Relaxed crystal structures

Sc5As2Se (Pnma), relaxed in r2SCAN+rVV10:
{"group": "Pnma", "cell": {"a": 10.681, "b": 8.098, "c": 7.19}, "sites": [["Sc", "4c", 0.0024, 0.25, 0.0268], ["Sc", "4c", 0.2207, 0.25, 0.3407], ["Sc", "4c", 0.2933, 0.25, 0.8501], ["Sc", "8d", 0.07, 0.0541, 0.6914], ["As", "8d", 0.1729, 0.5078, 0.0667], ["Se", "4c", 0.4819, 0.25, 0.0856]]}

Y5As2Se (Pnma), relaxed in r2SCAN+rVV10:
{"group": "Pnma", "cell": {"a": 11.613, "b": 8.556, "c": 7.756}, "sites": [["Y", "4c", 0.0011, 0.25, 0.0264], ["Y", "4c", 0.218, 0.25, 0.3464], ["Y", "4c", 0.2977, 0.25, 0.8553], ["Y", "8d", 0.0732, 0.046, 0.6931], ["As", "8d", 0.1726, 0.5062, 0.0695], ["Se", "4c", 0.4894, 0.25, 0.072]]}

Sc5As2Te (Pnma), relaxed in r2SCAN+rVV10:
{"group": "Pnma", "cell": {"a": 10.786, "b": 8.329, "c": 7.392}, "sites": [["Sc", "4c", 0.005, 0.25, 0.0217], ["Sc", "4c", 0.2345, 0.25, 0.3292], ["Sc", "4c", 0.2939, 0.25, 0.8338], ["Sc", "8d", 0.0758, 0.0581, 0.6984], ["As", "8d", 0.1734, 0.5077, 0.0614], ["Te", "4c", 0.4817, 0.25, 0.0912]]}

Sc5Sb2Se (Pnma), relaxed in r2SCAN+rVV10:
{"group": "Pnma", "cell": {"a": 11.089, "b": 8.45, "c": 7.401}, "sites": [["Sc", "4c", 0.0014, 0.25, 0.0303], ["Sc", "4c", 0.2119, 0.25, 0.3481], ["Sc", "4c", 0.2912, 0.25, 0.8589], ["Sc", "8d", 0.0633, 0.0565, 0.6879], ["Sb", "8d", 0.1735, 0.5085, 0.0727], ["Se", "4c", 0.4787, 0.25, 0.086]]}

Sc5As2S (Pnma), relaxed in r2SCAN+rVV10:
{"group": "Pnma", "cell": {"a": 10.68, "b": 7.909, "c": 7.105}, "sites": [["Sc", "4c", 0.0005, 0.25, 0.0306], ["Sc", "4c", 0.2123, 0.25, 0.3498], ["Sc", "4c", 0.296, 0.25, 0.8622], ["Sc", "8d", 0.0686, 0.0474, 0.6899], ["As", "8d", 0.1726, 0.5077, 0.0721], ["S", "4c", 0.4876, 0.25, 0.0702]]}

Sc5GeAs2 (Pnma), relaxed in r2SCAN+rVV10:
{"group": "Pnma", "cell": {"a": 10.755, "b": 8.184, "c": 7.233}, "sites": [["Sc", "4c", 0.0048, 0.25, 0.0323], ["Sc", "4c", 0.2237, 0.25, 0.3281], ["Sc", "4c", 0.2935, 0.25, 0.8454], ["Sc", "8d", 0.0723, 0.0523, 0.6899], ["As", "8d", 0.1723, 0.5096, 0.0604], ["Ge", "4c", 0.4796, 0.25, 0.0844]]}

Sc5GeAs2 (Pnma), no spin, relaxed in r2SCAN+rVV10:
{"group": "Pnma", "cell": {"a": 10.754, "b": 8.181, "c": 7.234}, "sites": [["Sc", "4c", 0.0051, 0.25, 0.0318], ["Sc", "4c", 0.2234, 0.25, 0.3286], ["Sc", "4c", 0.2932, 0.25, 0.8458], ["Sc", "8d", 0.072, 0.0524, 0.6901], ["As", "8d", 0.1723, 0.5098, 0.0603], ["Ge", "4c", 0.4796, 0.25, 0.0843]]}

Sc5SbAs2 (Pnma), relaxed in r2SCAN+rVV10:
{"group": "Pnma", "cell": {"a": 10.852, "b": 8.353, "c": 7.41}, "sites": [["Sc", "4c", 0.0068, 0.25, 0.0241], ["Sc", "4c", 0.2354, 0.25, 0.3252], ["Sc", "4c", 0.2941, 0.25, 0.8326], ["Sc", "8d", 0.0768, 0.0573, 0.6991], ["As", "8d", 0.1732, 0.509, 0.0578], ["Sb", "4c", 0.4814, 0.25, 0.0886]]}

Sc5SbAs2 (Pnma), no spin, relaxed in r2SCAN+rVV10:
{"group": "Pnma", "cell": {"a": 10.854, "b": 8.349, "c": 7.409}, "sites": [["Sc", "4c", 0.0068, 0.25, 0.0237], ["Sc", "4c", 0.2354, 0.25, 0.3257], ["Sc", "4c", 0.294, 0.25, 0.8329], ["Sc", "8d", 0.0766, 0.0577, 0.6992], ["As", "8d", 0.173, 0.5091, 0.0576], ["Sb", "4c", 0.4813, 0.25, 0.0892]]}

Sc5Sb2Te (Pnma), relaxed in r2SCAN+rVV10:
{"group": "Pnma", "cell": {"a": 11.077, "b": 8.688, "c": 7.594}, "sites": [["Sc", "4c", 0.0042, 0.25, 0.0222], ["Sc", "4c", 0.2276, 0.25, 0.3317], ["Sc", "4c", 0.2874, 0.25, 0.843], ["Sc", "8d", 0.0657, 0.061, 0.6933], ["Sb", "8d", 0.1742, 0.5084, 0.0671], ["Te", "4c", 0.4756, 0.25, 0.0961]]}
